Relaxed structures from a DFT study of these cases:
- HfCl4 adsorbed on a full inhibitor layer of 1-hexyne (bound by BuCCH → C6H9* + ½ H2; 6.1 per nm²) on bare Cu(111)
- HfCl4 adsorbed on a full inhibitor layer of 1-hexyne (bound by BuCCH → C6H9* + ½ H2; 6.1 per nm²), less one molecule per cell, on bare Cu(111)

They can include metastable forms and reference structures, such as a clean host or a free molecule. Learned potentials proposed many of the starting structures, and made any amorphous part.

A slab (C54Cl4Cu108H81Hf), relaxed in r2SCAN+rVV10 with the first 54 atoms held:
248
Lattice="13.0813 0 0 -6.5407 11.3288 0 0 0 32.5" pbc="T T F"
Cu 2.907 0 6
Cu 7.267 0 6
Cu 11.628 0 6
Cu 0.727 1.259 6
Cu 5.087 1.259 6
Cu 9.448 1.259 6
Cu -1.454 2.518 6
Cu 2.907 2.518 6
Cu 7.267 2.518 6
Cu 0.727 3.776 6
Cu 5.087 3.776 6
Cu 9.448 3.776 6
Cu -1.454 5.035 6
Cu 2.907 5.035 6
Cu 7.267 5.035 6
Cu -3.634 6.294 6
Cu 0.727 6.294 6
Cu 5.087 6.294 6
Cu -1.454 7.553 6
Cu 2.907 7.553 6
Cu 7.267 7.553 6
Cu -3.634 8.811 6
Cu 0.727 8.811 6
Cu 5.087 8.811 6
Cu -5.814 10.07 6
Cu -1.453 10.07 6
Cu 2.907 10.07 6
Cu 1.454 0 8.056
Cu 5.814 0 8.056
Cu 10.174 0 8.056
Cu -0.727 1.259 8.056
Cu 3.634 1.259 8.056
Cu 7.994 1.259 8.056
Cu 1.454 2.518 8.056
Cu 5.814 2.518 8.056
Cu 10.174 2.518 8.056
Cu -0.727 3.776 8.056
Cu 3.634 3.776 8.056
Cu 7.994 3.776 8.056
Cu -2.907 5.035 8.056
Cu 1.454 5.035 8.056
Cu 5.814 5.035 8.056
Cu -0.727 6.294 8.056
Cu 3.634 6.294 8.056
Cu 7.994 6.294 8.056
Cu -2.907 7.553 8.056
Cu 1.454 7.553 8.056
Cu 5.814 7.553 8.056
Cu -5.087 8.811 8.056
Cu -0.727 8.811 8.056
Cu 3.634 8.811 8.056
Cu -2.907 10.07 8.056
Cu 1.454 10.07 8.056
Cu 5.814 10.07 8.056
Cu 2.175 1.252 10.069
Cu 6.535 1.252 10.069
Cu 10.895 1.252 10.068
Cu -0.001 2.507 10.129
Cu 4.36 2.507 10.129
Cu 8.72 2.508 10.128
Cu 2.171 3.761 10.128
Cu 6.531 3.761 10.128
Cu 10.892 3.762 10.128
Cu -0.006 5.028 10.069
Cu 4.354 5.027 10.069
Cu 8.715 5.028 10.069
Cu -2.18 6.284 10.129
Cu 2.179 6.283 10.129
Cu 6.54 6.283 10.128
Cu -0.009 7.537 10.128
Cu 4.351 7.536 10.127
Cu 8.712 7.538 10.127
Cu -2.186 8.804 10.069
Cu 2.174 8.804 10.069
Cu 6.535 8.804 10.068
Cu -4.36 10.06 10.128
Cu 0 10.06 10.128
Cu 4.36 10.058 10.125
Cu -2.189 11.314 10.128
Cu 2.171 11.313 10.127
Cu 6.533 11.313 10.125
Cu 2.901 0.003 12.176
Cu 7.261 0.003 12.175
Cu 0.732 1.248 12.154
Cu 9.452 1.249 12.152
Cu 5.092 1.25 12.155
Cu -1.449 2.517 12.153
Cu 2.911 2.516 12.154
Cu 7.272 2.516 12.154
Cu 0.72 3.779 12.175
Cu 5.08 3.779 12.176
Cu 9.441 3.781 12.177
Cu -1.448 5.027 12.155
Cu 2.911 5.026 12.155
Cu 7.272 5.026 12.154
Cu -3.628 6.293 12.153
Cu 0.731 6.294 12.154
Cu 5.092 6.291 12.154
Cu -1.459 7.557 12.176
Cu 2.901 7.555 12.176
Cu 7.262 7.554 12.175
Cu -3.628 8.802 12.154
Cu 0.732 8.803 12.155
Cu 5.093 8.799 12.153
Cu -5.807 10.067 12.152
Cu -1.448 10.069 12.154
Cu 2.912 10.068 12.153
Cu 5.084 11.324 12.163
C 2.26 1.139 13.603
C 6.621 1.138 13.603
C 10.991 1.119 13.59
C 0.082 4.915 13.603
C 4.439 4.915 13.604
C 8.798 4.92 13.602
C -2.101 8.693 13.603
C 2.26 8.691 13.603
C 6.621 8.689 13.601
C 10.709 1.859 14.548
C 1.987 1.845 14.588
C 6.342 1.844 14.585
C -0.188 5.628 14.583
C 4.165 5.62 14.588
C 8.525 5.629 14.585
C -2.374 9.398 14.588
C 1.985 9.395 14.588
C 6.348 9.397 14.585
H 10.87 3.631 15.634
C 10.384 2.649 15.715
H 9.305 2.858 15.717
H 2.143 3.613 15.679
H 6.487 3.616 15.672
H -0.028 7.397 15.674
H 4.32 7.389 15.679
H 8.684 7.395 15.679
H -2.221 11.168 15.677
H 2.133 11.168 15.672
H 6.505 11.167 15.671
C 1.661 2.629 15.76
C 6.014 2.628 15.758
H 0.582 2.835 15.761
H 4.933 2.824 15.765
C -0.511 6.413 15.756
C 3.839 6.405 15.761
C 8.202 6.411 15.76
H -1.59 6.62 15.761
H 2.759 6.609 15.764
H 7.123 6.616 15.766
C -2.699 10.182 15.761
C 1.659 10.18 15.76
C 6.022 10.184 15.756
H -3.779 10.384 15.766
H 0.578 10.378 15.767
H 4.943 10.389 15.758
H 11.876 1.795 17.021
C 10.792 1.956 17.021
H 1.631 0.939 17.1
H 6 0.943 17.104
H 10.34 0.958 17.052
H 3.155 1.795 17.076
H 7.524 1.798 17.057
C 2.069 1.943 17.071
C 6.438 1.946 17.066
H -0.538 4.721 17.092
H 3.807 4.717 17.104
H 8.173 4.716 17.092
H 0.987 5.574 17.065
H 5.336 5.566 17.07
H 9.702 5.565 17.06
C -0.099 5.724 17.064
C 4.251 5.719 17.071
C 8.617 5.718 17.065
H -2.726 8.495 17.105
H 1.639 8.5 17.113
H 5.987 8.5 17.104
H -1.198 9.345 17.067
H 7.518 9.344 17.068
H 3.166 9.351 17.065
C -2.283 9.497 17.07
C 2.081 9.502 17.071
C 6.433 9.5 17.067
H 9.297 2.911 18.231
H 10.832 3.744 18.215
H 2.102 11.302 18.245
C 1.644 2.726 18.304
C 6.029 2.733 18.302
C 10.38 2.746 18.252
H 0.557 2.87 18.281
H 4.942 2.878 18.293
H 2.075 3.733 18.262
H 6.459 3.74 18.251
C -0.519 6.503 18.302
C 3.836 6.505 18.306
C 8.206 6.494 18.308
H 7.12 6.648 18.293
H -1.605 6.655 18.279
H 2.751 6.656 18.289
H -0.081 7.507 18.268
H 4.273 7.51 18.261
H 8.646 7.498 18.273
C -2.696 10.284 18.305
C 1.671 10.296 18.303
C 6.02 10.292 18.3
H -3.782 10.434 18.29
H 0.584 10.442 18.291
H 4.934 10.445 18.282
H -2.26 11.289 18.259
H 6.46 11.295 18.251
H 10.29 1.075 19.641
H 7.532 1.931 19.65
H 11.844 1.913 19.632
C 2.045 2.05 19.609
C 6.447 2.06 19.602
C 10.763 2.056 19.552
C -0.127 5.811 19.6
C 4.241 5.826 19.607
C 8.608 5.799 19.602
C -2.289 9.606 19.606
C 2.086 9.632 19.608
C 6.423 9.616 19.603
H 1.596 1.056 19.692
H 5.996 1.068 19.696
H 3.13 1.924 19.671
H -0.576 4.816 19.669
H 3.787 4.834 19.692
H 8.154 4.806 19.675
H 0.957 5.682 19.669
H 5.325 5.694 19.664
H 9.692 5.664 19.66
H -2.741 8.613 19.692
H 1.638 8.639 19.706
H 5.967 8.625 19.691
H -1.204 9.475 19.661
H 3.171 9.507 19.662
H 7.507 9.48 19.659
H 10.44 2.663 20.404
H 1.725 2.633 20.475
H 6.146 2.647 20.473
H -0.451 6.381 20.474
H 3.93 6.41 20.476
H 8.297 6.37 20.479
H -2.599 10.189 20.475
H 1.779 10.224 20.473
H 6.114 10.203 20.47
Cl 10.714 0.119 22.601
Cl 8.718 3.366 22.624
Cl -0.557 3.472 22.595
Hf 10.658 2.316 23.32
Cl 10.674 2.311 25.621

A slab (C54Cl4Cu108H81Hf), relaxed in r2SCAN+rVV10 with the first 54 atoms held:
248
Lattice="13.0813 0 0 -6.5407 11.3288 0 0 0 32.5" pbc="T T F"
Cu 2.907 0 6
Cu 7.267 0 6
Cu 11.628 0 6
Cu 0.727 1.259 6
Cu 5.087 1.259 6
Cu 9.448 1.259 6
Cu -1.454 2.518 6
Cu 2.907 2.518 6
Cu 7.267 2.518 6
Cu 0.727 3.776 6
Cu 5.087 3.776 6
Cu 9.448 3.776 6
Cu -1.454 5.035 6
Cu 2.907 5.035 6
Cu 7.267 5.035 6
Cu -3.634 6.294 6
Cu 0.727 6.294 6
Cu 5.087 6.294 6
Cu -1.454 7.553 6
Cu 2.907 7.553 6
Cu 7.267 7.553 6
Cu -3.634 8.811 6
Cu 0.727 8.811 6
Cu 5.087 8.811 6
Cu -5.814 10.07 6
Cu -1.453 10.07 6
Cu 2.907 10.07 6
Cu 1.454 0 8.056
Cu 5.814 0 8.056
Cu 10.174 0 8.056
Cu -0.727 1.259 8.056
Cu 3.634 1.259 8.056
Cu 7.994 1.259 8.056
Cu 1.454 2.518 8.056
Cu 5.814 2.518 8.056
Cu 10.174 2.518 8.056
Cu -0.727 3.776 8.056
Cu 3.634 3.776 8.056
Cu 7.994 3.776 8.056
Cu -2.907 5.035 8.056
Cu 1.454 5.035 8.056
Cu 5.814 5.035 8.056
Cu -0.727 6.294 8.056
Cu 3.634 6.294 8.056
Cu 7.994 6.294 8.056
Cu -2.907 7.553 8.056
Cu 1.454 7.553 8.056
Cu 5.814 7.553 8.056
Cu -5.087 8.811 8.056
Cu -0.727 8.811 8.056
Cu 3.634 8.811 8.056
Cu -2.907 10.07 8.056
Cu 1.454 10.07 8.056
Cu 5.814 10.07 8.056
Cu 2.174 1.253 10.066
Cu 6.534 1.253 10.066
Cu 10.895 1.253 10.066
Cu -0.001 2.509 10.123
Cu 4.359 2.51 10.123
Cu 8.719 2.509 10.122
Cu 2.172 3.763 10.123
Cu 6.532 3.763 10.123
Cu 10.894 3.763 10.121
Cu -0.006 5.029 10.066
Cu 4.354 5.029 10.066
Cu 8.715 5.029 10.066
Cu -2.181 6.285 10.123
Cu 2.179 6.286 10.123
Cu 6.539 6.286 10.122
Cu -0.008 7.539 10.123
Cu 4.352 7.54 10.123
Cu 8.713 7.539 10.122
Cu -2.186 8.805 10.066
Cu 2.174 8.805 10.066
Cu 6.535 8.805 10.066
Cu -4.361 10.062 10.123
Cu -0.001 10.061 10.122
Cu 4.359 10.061 10.122
Cu -2.188 11.316 10.123
Cu 2.172 11.315 10.122
Cu 6.533 11.316 10.122
Cu 0.724 1.247 12.148
Cu 5.084 1.249 12.148
Cu 9.445 1.246 12.147
Cu -1.45 2.512 12.148
Cu 2.908 2.513 12.149
Cu 7.27 2.513 12.148
Cu -1.455 5.023 12.148
Cu 2.904 5.024 12.148
Cu 7.264 5.024 12.147
Cu -3.631 6.288 12.148
Cu 0.729 6.289 12.149
Cu 5.09 6.29 12.148
Cu -3.635 8.8 12.148
Cu 0.724 8.799 12.148
Cu 5.085 8.8 12.148
Cu -5.811 10.065 12.148
Cu -1.451 10.065 12.148
Cu 2.91 10.063 12.148
Cu 0.72 3.775 12.168
Cu 5.079 3.776 12.17
Cu 9.443 3.772 12.163
Cu -1.46 7.55 12.167
Cu 2.9 7.551 12.168
Cu 7.262 7.55 12.166
Cu -3.64 11.327 12.167
Cu 0.721 11.325 12.164
Cu 5.081 11.325 12.165
C 2.252 1.129 13.589
C 6.617 1.125 13.585
C 10.974 1.127 13.586
C 0.072 4.909 13.59
C 4.429 4.913 13.59
C 8.795 4.899 13.584
C -2.107 8.683 13.589
C 2.251 8.683 13.59
C 6.615 8.681 13.587
C 1.905 1.812 14.567
C 6.258 1.819 14.55
C 10.632 1.82 14.558
C -0.267 5.589 14.572
C 4.088 5.598 14.568
C 8.436 5.588 14.552
C -2.445 9.369 14.567
C 1.9 9.362 14.569
C 6.263 9.364 14.563
C 1.515 2.564 15.741
C 5.856 2.573 15.72
C 10.251 2.576 15.733
H 0.43 2.734 15.713
H 4.766 2.709 15.702
H 9.166 2.749 15.712
H 1.967 3.565 15.693
H 6.278 3.585 15.659
H 10.707 3.574 15.681
C -0.657 6.341 15.747
C 8.039 6.339 15.725
C 3.703 6.353 15.742
H -1.745 6.495 15.727
H 2.618 6.523 15.719
H 6.951 6.495 15.699
H -0.22 7.348 15.69
H 8.479 7.344 15.674
H 4.155 7.354 15.689
C -2.828 10.125 15.741
C 1.504 10.116 15.74
C 5.867 10.114 15.737
H -3.913 10.3 15.716
H 0.416 10.27 15.713
H 4.777 10.255 15.721
H -2.371 11.123 15.69
H 1.941 11.123 15.684
H 6.293 11.125 15.678
H 11.736 1.717 17.041
H 7.374 1.788 17.039
C 1.908 1.866 17.05
C 6.283 1.896 17.029
C 10.652 1.876 17.039
H 9.531 5.504 17.041
C 8.444 5.646 17.032
H 7.383 9.315 17.05
C -2.434 9.428 17.05
C 6.293 9.433 17.045
H 1.461 0.865 17.07
H 5.881 0.877 17.054
H 10.202 0.877 17.063
H 2.993 1.711 17.062
H -0.662 4.642 17.076
H 8.01 4.64 17.056
H 3.661 4.658 17.076
H 0.844 5.533 17.071
H 5.189 5.507 17.058
C -0.245 5.656 17.057
C 4.104 5.66 17.051
H -2.883 8.428 17.072
H 1.477 8.428 17.084
H 5.881 8.417 17.07
H -1.35 9.27 17.06
H 2.996 9.296 17.067
C 1.909 9.435 17.054
H 4.736 2.768 18.239
H 6.226 3.68 18.228
H 10.692 3.657 18.241
H 6.926 6.559 18.249
H 4.123 7.446 18.248
H 8.438 7.433 18.226
H -2.41 11.212 18.248
H 1.896 11.231 18.236
H 6.259 11.216 18.244
C 1.481 2.646 18.285
C 5.827 2.659 18.264
C 10.243 2.658 18.279
H 0.396 2.799 18.259
H 9.159 2.82 18.263
H 1.922 3.649 18.25
C -0.699 6.424 18.29
C 3.685 6.441 18.289
C 8.014 6.423 18.267
H -1.788 6.55 18.255
H 2.599 6.592 18.27
H -0.283 7.438 18.259
C -2.856 10.211 18.284
C 1.472 10.221 18.282
C 5.848 10.2 18.281
H 4.759 10.323 18.258
H -3.941 10.371 18.258
H 0.384 10.356 18.255
H 5.843 0.976 19.639
H 11.723 1.797 19.615
H 7.338 1.905 19.628
C 1.872 1.958 19.587
C 6.249 1.989 19.563
C 10.642 1.963 19.573
H 7.981 4.75 19.65
H 5.172 5.621 19.644
H 9.513 5.623 19.62
C -0.302 5.746 19.595
C 8.427 5.746 19.565
C 4.088 5.756 19.587
H 7.349 9.423 19.644
C -2.469 9.523 19.586
C 6.262 9.526 19.582
C 1.874 9.555 19.591
H 1.415 0.967 19.661
H 10.157 0.987 19.665
H 2.955 1.824 19.653
H -0.737 4.745 19.67
H 3.633 4.765 19.67
H 0.784 5.637 19.669
H -2.927 8.532 19.661
H 5.835 8.522 19.66
H 1.432 8.557 19.679
H -1.386 9.387 19.655
H 2.96 9.437 19.657
H 5.906 2.551 20.433
H 10.364 2.556 20.447
H 8.114 6.324 20.438
H 1.553 2.538 20.455
H -0.64 6.319 20.461
H 3.781 6.338 20.46
H -2.787 10.104 20.455
H 1.55 10.141 20.453
H 5.931 10.098 20.451
Cl 8.233 1.411 22.621
Cl 6.301 4.657 22.586
Cl 10.084 4.689 22.625
Hf 8.194 3.593 23.373
Cl 8.168 3.605 25.675

A slab (C54Cu108H81), relaxed in r2SCAN+rVV10 with the first 54 atoms held:
243
Lattice="13.0813 0 0 -6.5407 11.3288 0 0 0 27.5" pbc="T T F"
Cu 2.907 0 6
Cu 7.267 0 6
Cu 11.628 0 6
Cu 0.727 1.259 6
Cu 5.087 1.259 6
Cu 9.448 1.259 6
Cu -1.454 2.518 6
Cu 2.907 2.518 6
Cu 7.267 2.518 6
Cu 0.727 3.776 6
Cu 5.087 3.776 6
Cu 9.448 3.776 6
Cu -1.454 5.035 6
Cu 2.907 5.035 6
Cu 7.267 5.035 6
Cu -3.634 6.294 6
Cu 0.727 6.294 6
Cu 5.087 6.294 6
Cu -1.454 7.553 6
Cu 2.907 7.553 6
Cu 7.267 7.553 6
Cu -3.634 8.811 6
Cu 0.727 8.811 6
Cu 5.087 8.811 6
Cu -5.814 10.07 6
Cu -1.453 10.07 6
Cu 2.907 10.07 6
Cu 1.454 0 8.055
Cu 5.814 0 8.055
Cu 10.174 0 8.055
Cu -0.727 1.259 8.055
Cu 3.634 1.259 8.055
Cu 7.994 1.259 8.055
Cu 1.454 2.518 8.055
Cu 5.814 2.518 8.055
Cu 10.174 2.518 8.055
Cu -0.727 3.776 8.055
Cu 3.634 3.776 8.055
Cu 7.994 3.776 8.055
Cu -2.907 5.035 8.055
Cu 1.454 5.035 8.055
Cu 5.814 5.035 8.055
Cu -0.727 6.294 8.055
Cu 3.634 6.294 8.055
Cu 7.994 6.294 8.055
Cu -2.907 7.553 8.055
Cu 1.454 7.553 8.055
Cu 5.814 7.553 8.055
Cu -5.087 8.811 8.055
Cu -0.727 8.811 8.055
Cu 3.634 8.811 8.055
Cu -2.907 10.07 8.055
Cu 1.454 10.07 8.055
Cu 5.814 10.07 8.055
Cu 2.175 1.254 10.068
Cu 6.536 1.254 10.068
Cu 10.896 1.253 10.068
Cu 0.001 2.508 10.128
Cu 4.361 2.508 10.128
Cu 8.722 2.508 10.128
Cu 2.172 3.762 10.127
Cu 6.533 3.762 10.127
Cu 10.893 3.762 10.127
Cu -0.005 5.03 10.068
Cu 4.356 5.03 10.068
Cu 8.716 5.03 10.068
Cu -2.179 6.284 10.128
Cu 2.181 6.284 10.128
Cu 6.541 6.284 10.128
Cu -0.008 7.539 10.127
Cu 4.353 7.539 10.127
Cu 8.713 7.539 10.127
Cu -2.185 8.806 10.068
Cu 2.175 8.806 10.068
Cu 6.536 8.806 10.068
Cu -4.36 10.061 10.128
Cu 0.001 10.061 10.128
Cu 4.361 10.061 10.128
Cu -2.188 11.315 10.127
Cu 2.172 11.315 10.127
Cu 6.533 11.315 10.127
Cu 2.902 0.001 12.174
Cu 7.262 0.001 12.174
Cu 11.623 0.001 12.174
Cu 0.732 1.248 12.156
Cu 5.092 1.248 12.155
Cu 9.452 1.248 12.155
Cu -1.448 2.515 12.154
Cu 2.913 2.515 12.154
Cu 7.273 2.515 12.154
Cu 0.721 3.777 12.174
Cu 5.082 3.777 12.174
Cu 9.443 3.777 12.174
Cu -1.449 5.024 12.156
Cu 2.911 5.024 12.155
Cu 7.272 5.024 12.156
Cu -3.628 6.291 12.154
Cu 0.732 6.291 12.154
Cu 5.093 6.291 12.154
Cu -1.459 7.553 12.174
Cu 2.902 7.553 12.174
Cu 7.262 7.553 12.174
Cu -3.629 8.8 12.156
Cu 0.731 8.8 12.155
Cu 5.092 8.8 12.155
Cu -5.808 10.068 12.154
Cu -1.448 10.068 12.154
Cu 2.913 10.068 12.154
C 2.261 1.133 13.603
C 6.621 1.133 13.603
C 10.981 1.133 13.603
C 0.08 4.909 13.603
C 4.441 4.909 13.603
C 8.802 4.909 13.603
C -2.1 8.685 13.603
C 2.261 8.685 13.603
C 6.621 8.685 13.603
C 1.977 1.85 14.577
C 6.334 1.849 14.576
C 10.696 1.849 14.576
C -0.203 5.626 14.577
C 4.151 5.623 14.576
C 8.517 5.626 14.576
C -2.385 9.402 14.577
C 1.976 9.402 14.576
C 6.337 9.402 14.576
C 1.642 2.639 15.746
C 5.996 2.637 15.744
C 10.36 2.637 15.745
H 0.562 2.84 15.744
H 4.915 2.832 15.743
H 9.279 2.835 15.744
H 2.122 3.624 15.664
H 6.47 3.625 15.662
H 10.837 3.624 15.663
C -0.538 6.414 15.746
C 3.811 6.41 15.744
C 8.182 6.414 15.744
H -1.618 6.617 15.743
H 2.728 6.599 15.746
H 7.102 6.615 15.743
H -0.057 7.399 15.665
H 4.279 7.401 15.66
H 8.662 7.4 15.663
C -2.722 10.19 15.745
C 1.639 10.191 15.744
C 6.002 10.191 15.745
H -3.803 10.387 15.745
H 0.557 10.387 15.744
H 4.923 10.394 15.742
H -2.245 11.177 15.663
H 2.113 11.179 15.66
H 6.484 11.176 15.664
H 1.607 0.953 17.089
H 5.971 0.951 17.088
H 10.332 0.951 17.088
H 3.138 1.798 17.055
H 7.496 1.806 17.054
H 11.859 1.803 17.054
C 2.052 1.954 17.055
C 6.41 1.955 17.054
C 10.773 1.953 17.055
H -0.578 4.728 17.088
H 3.798 4.726 17.091
H 8.147 4.728 17.088
H 0.954 5.571 17.057
H 5.319 5.589 17.051
H 9.678 5.575 17.054
C -0.131 5.728 17.056
C 4.232 5.732 17.054
C 8.592 5.729 17.054
H -2.751 8.504 17.089
H 1.615 8.506 17.088
H 5.963 8.504 17.087
H 7.495 9.348 17.055
H -1.223 9.355 17.055
H 3.14 9.362 17.053
C -2.309 9.506 17.055
C 2.054 9.509 17.054
C 6.41 9.504 17.054
H 2.08 3.744 18.246
H 6.426 3.746 18.244
H 10.792 3.744 18.245
H -0.104 7.519 18.246
H 4.244 7.525 18.242
H 8.619 7.519 18.245
H -2.289 11.297 18.245
H 2.069 11.301 18.244
H 6.437 11.294 18.245
C 1.64 2.741 18.291
C 5.993 2.74 18.289
C 10.357 2.739 18.29
H 0.554 2.895 18.273
H 4.906 2.885 18.272
H 9.271 2.887 18.273
C -0.544 6.516 18.291
C 3.814 6.517 18.289
C 8.179 6.516 18.289
H -1.63 6.669 18.273
H 2.727 6.66 18.274
H 7.094 6.67 18.272
C -2.724 10.292 18.29
C 1.636 10.295 18.289
C 5.997 10.291 18.29
H -3.811 10.441 18.273
H 0.549 10.441 18.271
H 4.912 10.445 18.272
H 3.126 1.925 19.648
H 7.485 1.935 19.646
H 11.847 1.93 19.646
C 2.041 2.06 19.592
C 6.4 2.062 19.59
C 10.763 2.06 19.591
H 0.942 5.701 19.649
H 5.311 5.716 19.643
H 9.665 5.7 19.647
C -0.142 5.835 19.592
C 4.225 5.843 19.59
C 8.581 5.835 19.591
H -1.234 9.483 19.647
H 3.127 9.489 19.647
H 7.484 9.476 19.647
C -2.319 9.613 19.591
C 2.042 9.617 19.59
C 6.4 9.611 19.591
H 1.585 1.069 19.675
H 5.951 1.068 19.674
H 10.311 1.067 19.674
H -0.598 4.844 19.675
H 3.777 4.849 19.678
H 8.125 4.844 19.673
H -2.77 8.62 19.675
H 1.593 8.623 19.673
H 5.945 8.619 19.674
H 1.732 2.644 20.462
H 6.087 2.644 20.46
H 10.451 2.642 20.461
H -0.452 6.419 20.462
H 3.915 6.426 20.46
H 8.271 6.419 20.461
H -2.63 10.196 20.461
H 1.728 10.199 20.46
H 6.09 10.194 20.461
